Relaxed crystal structures

LaC2 (I4/mmm), relaxed in PBE:
{"group": "I4/mmm", "cell": {"a": 3.951, "c": 6.576}, "sites": [["La", "2a", 0, 0, 0], ["C", "4e", 0, 0, 0.4016]]}

LaRhC2 (P41), relaxed in PBE:
{"group": "P4_1", "cell": {"a": 3.987, "c": 15.359}, "sites": [["La", "4a", 0.3516, 0.3511, 0], ["Rh", "4a", 0.1591, 0.8533, 0.156], ["C", "4a", 0.6543, 0.8463, 0.1124], ["C", "4a", 0.8518, 0.8335, 0.0406]]}

La2B3C5 (Amm2), relaxed in PBE:
{"group": "Amm2", "cell": {"a": 4.047, "b": 7.492, "c": 7.534}, "sites": [["La", "4d", 0, 0.2483, 0.24], ["C", "4e", 0.5, 0.1528, -0.0021], ["C", "2b", 0.5, 0, 0.1354], ["C", "2b", 0.5, 0, 0.3292], ["B", "4e", 0.5, 0.142, 0.494], ["C", "2b", 0.5, 0, 0.6507], ["B", "2b", 0.5, 0, 0.8504]]}

LaB2C2 (I4/mcm), relaxed in PBE:
{"group": "I4/mcm", "cell": {"a": 5.4, "c": 7.977}, "sites": [["La", "4a", 0, 0, 0.25], ["B", "8h", 0.3621, 0.8621, 0], ["C", "8h", 0.161, 0.661, 0]]}

La4B7C9 (Pmm2), relaxed in PBE:
{"group": "Pmm2", "cell": {"a": 4.02, "b": 7.565, "c": 7.583}, "sites": [["La", "2g", 0, 0.2499, 0.243], ["La", "2g", 0, 0.2503, 0.7419], ["C", "2h", 0.5, 0.1529, 0.9986], ["C", "1c", 0.5, 0, 0.1337], ["C", "1c", 0.5, 0, 0.3253], ["B", "2h", 0.5, 0.1386, 0.4892], ["C", "1c", 0.5, 0, 0.6491], ["B", "1c", 0.5, 0, 0.849], ["C", "2h", 0.5, 0.3394, 0.494], ["B", "1d", 0.5, 0.5, 0.3577], ["B", "1d", 0.5, 0.5, 0.6346], ["B", "2h", 0.5, 0.3585, 0.9994], ["C", "1d", 0.5, 0.5, 0.1568], ["C", "1d", 0.5, 0.5, 0.8371]]}
